Relaxed structures from a DFT study of CHCHCHCHC adsorbed on Si-terminated hexagonal MoSi2(10-11)

They can include metastable forms and reference structures, such as a clean host or a free molecule. Learned potentials proposed many of the starting structures, and made any amorphous part.

A slab (C5H4Mo18Si42), relaxed in rev-vdW-DF2 with the first 27 atoms held:
69
Lattice="10.3614 0 0 -1.1248 10.3002 0 0 0 22.5" pbc="T T F"
Si 4.466 0.665 6
Si 9.451 2.389 6.018
Si 7.545 4.098 6
Si 2.169 5.822 6.018
Si 0.262 7.532 6
Si 5.248 9.255 6.018
Si 1.502 1.751 6.596
Si 4.58 5.184 6.596
Si 7.659 8.617 6.596
Si 7.383 1.099 7.139
Mo 5.476 2.832 7.148
Si 0.1 4.532 7.139
Mo 8.555 6.265 7.148
Si 3.179 7.965 7.139
Mo 1.273 9.699 7.148
Mo 9.818 0.487 7.717
Mo 2.536 3.92 7.717
Mo 5.614 7.354 7.717
Si 3.408 1.566 8.296
Mo 8.417 3.292 8.287
Si 6.487 4.999 8.296
Mo 1.134 6.726 8.287
Si -0.796 8.433 8.296
Mo 4.213 10.159 8.287
Si 0.491 2.657 8.839
Si 3.57 6.09 8.839
Si 6.649 9.524 8.839
Si 1.383 0.369 9.377
Si 6.364 2.106 9.418
Si 4.466 3.807 9.368
Si 9.433 5.53 9.433
Si 7.542 7.242 9.362
Si 2.157 8.97 9.419
Si 8.765 1.469 10.074
Si 1.487 4.907 10.05
Si 4.562 8.348 10.068
Mo 2.334 2.559 10.488
Mo 5.425 5.987 10.478
Mo 8.508 9.404 10.53
Si 4.279 0.847 10.573
Si 7.357 4.266 10.589
Si 0.063 7.672 10.571
Mo 2.518 7.067 11.146
Mo 6.687 0.216 11.175
Mo 9.788 3.623 11.189
Mo 5.253 3.052 11.603
Mo 8.305 6.447 11.634
Mo 1.073 9.927 11.608
Si 0.305 1.267 11.81
Si 3.366 4.707 11.846
Si 6.432 8.129 11.783
Si 7.673 2.409 12.25
Si 3.459 9.285 12.214
Si 0.432 5.834 12.31
Si 8.68 0.018 12.753
Si 3.237 1.731 12.832
Si 6.172 5.127 12.81
Si 4.57 6.909 12.831
Si 1.499 3.441 12.857
Si -0.603 8.723 13.056
C -0.691 6.871 13.411
C 8.618 6.358 14.204
C 8.431 9.467 14.255
H 8.636 5.288 14.442
H 9.978 0.004 14.841
C 7.747 7.163 15.051
C 7.696 8.517 15.113
H 7.097 6.599 15.724
H 7.038 8.957 15.871

A slab (C5H4Mo18Si42), relaxed in rev-vdW-DF2 with the first 27 atoms held:
69
Lattice="10.3614 0 0 -1.1248 10.3002 0 0 0 22.5" pbc="T T F"
Si 4.466 0.665 6
Si 9.451 2.389 6.018
Si 7.545 4.098 6
Si 2.169 5.822 6.018
Si 0.262 7.532 6
Si 5.248 9.255 6.018
Si 1.502 1.751 6.596
Si 4.58 5.184 6.596
Si 7.659 8.617 6.596
Si 7.383 1.099 7.139
Mo 5.476 2.832 7.148
Si 0.1 4.532 7.139
Mo 8.555 6.265 7.148
Si 3.179 7.965 7.139
Mo 1.273 9.699 7.148
Mo 9.818 0.487 7.717
Mo 2.536 3.92 7.717
Mo 5.614 7.354 7.717
Si 3.408 1.566 8.296
Mo 8.417 3.292 8.287
Si 6.487 4.999 8.296
Mo 1.134 6.726 8.287
Si -0.796 8.433 8.296
Mo 4.213 10.159 8.287
Si 0.491 2.657 8.839
Si 3.57 6.09 8.839
Si 6.649 9.524 8.839
Si 4.457 3.808 9.348
Si 1.39 0.374 9.369
Si 6.364 2.103 9.424
Si 9.436 5.544 9.422
Si 7.539 7.242 9.384
Si 2.159 8.955 9.423
Si 8.769 1.476 10.058
Si 1.478 4.928 10.074
Si 4.576 8.335 10.095
Si 4.279 0.814 10.522
Mo 2.347 2.554 10.516
Mo 5.429 5.971 10.506
Mo 8.492 9.426 10.489
Si 7.347 4.243 10.574
Si 0.08 7.708 10.594
Mo 9.78 3.649 11.149
Mo 6.706 0.203 11.16
Mo 2.517 7.084 11.21
Mo 5.213 2.993 11.603
Mo 8.348 6.492 11.609
Mo 1.052 9.926 11.605
Si 0.263 1.256 11.849
Si 3.377 4.717 11.781
Si 6.453 8.15 11.866
Si 3.472 9.351 12.237
Si 7.685 2.444 12.329
Si 0.378 5.846 12.251
Si 3.253 1.631 12.802
Si 1.439 3.562 12.767
Si 9.366 8.622 12.833
Si 8.739 0.024 12.859
Si 4.625 6.825 12.858
Si 6.499 5.29 12.966
C 6.455 3.429 13.403
C 5.361 2.795 14.064
C 2.313 2.566 14.19
H 5.524 1.738 14.332
H 1.601 1.91 14.713
C 4.47 3.536 14.999
C 3.135 3.399 15.1
H 4.98 4.214 15.692
H 2.612 3.963 15.88
